Relaxed surfaces of InIrO4 (P2/c)

Miller indices refer to the conventional cell with roughly a = 4.7 Å, b = 5.8 Å, c = 5.0 Å, beta = 91.0°. A slab's termination, or an adsorbate's site, needn't be the most stable one. Unless it was free, the lattice is the bulk crystal's, which may come from another functional.

A (11-1) slab (16 In, 16 Ir and 64 O atoms), relaxed in r2SCAN+rVV10:
96
Lattice="7.3589 0 0 1.9443 12.5846 0 0 0 25.7042" pbc="T T F"
O 1.895 3.425 7.226
O 6.546 9.717 7.226
O 0.703 0.889 7.547
O 8.078 5.928 7.477
O 5.355 7.181 7.547
O 5.371 12.22 7.477
O 6.557 3.207 8.063
O 4.138 4.491 8.128
Ir 2.283 5.153 8.094
In 6.157 5.305 8.108
O 3.85 9.499 8.063
O 8.79 10.784 8.128
Ir 6.935 11.445 8.094
In 3.45 11.597 8.108
Ir 0.941 2.412 8.543
Ir 5.593 8.704 8.543
In 4.577 2.474 8.627
In 1.87 8.766 8.627
O 5.478 0.589 8.887
O 2.771 6.881 8.886
O 2.661 1.734 9.276
O 7.312 8.026 9.276
O 1.399 4.169 9.468
O 6.051 10.462 9.468
O 6.293 5.463 10.202
O 3.586 11.755 10.202
O 0.454 1.644 10.33
O 5.106 7.936 10.33
O 5.123 2.841 10.665
O 2.416 9.134 10.665
Ir 2.166 0.89 11.025
In 5.935 0.903 11.039
In 3.228 7.195 11.039
Ir 6.818 7.182 11.025
O 3.695 5.147 11.206
O 8.347 11.44 11.206
O 3.909 0.17 11.39
O 1.202 6.463 11.39
In 1.69 4.422 11.631
In 6.341 10.714 11.631
Ir 5.437 4.437 11.672
Ir 2.729 10.729 11.672
O 2.497 2.504 11.996
O 7.149 8.796 11.996
O 7.153 3.668 12.326
O 4.446 9.96 12.326
O 5.967 6.157 12.504
O 3.259 12.449 12.504
O 6.138 1.093 13.2
O 3.431 7.385 13.2
O 4.952 3.582 13.378
O 2.245 9.874 13.378
O 2.249 4.746 13.708
O 6.9 11.038 13.708
Ir 6.668 2.812 14.032
Ir 3.961 9.105 14.032
In 3.056 2.828 14.074
In 7.708 9.12 14.074
O 3.544 0.787 14.314
O 8.196 7.079 14.314
O 1.051 2.102 14.498
O 5.702 8.394 14.498
In 1.518 0.054 14.665
Ir 5.287 0.067 14.679
In 6.17 6.347 14.665
Ir 2.58 6.36 14.679
O 6.982 4.408 15.039
O 4.275 10.701 15.039
O 4.292 5.605 15.374
O 8.943 11.898 15.374
O 5.812 1.787 15.503
O 3.105 8.079 15.502
O 3.347 3.08 16.236
O 7.998 9.372 16.236
O 2.085 5.515 16.428
O 6.737 11.808 16.428
O 1.975 0.368 16.818
O 6.627 6.66 16.818
In 7.528 4.776 17.077
In 4.82 11.068 17.077
Ir 3.805 4.838 17.161
Ir 8.456 11.13 17.161
In 5.948 1.945 17.597
Ir 2.463 2.097 17.61
O 0.608 2.758 17.576
O 5.548 4.043 17.641
In 3.24 8.237 17.597
Ir 7.115 8.389 17.61
O 5.259 9.051 17.577
O 2.84 10.335 17.641
O 6.75 0.068 18.157
O 4.027 1.322 18.227
O 4.043 6.36 18.157
O 1.32 7.614 18.227
O 2.852 3.825 18.478
O 7.503 10.117 18.478
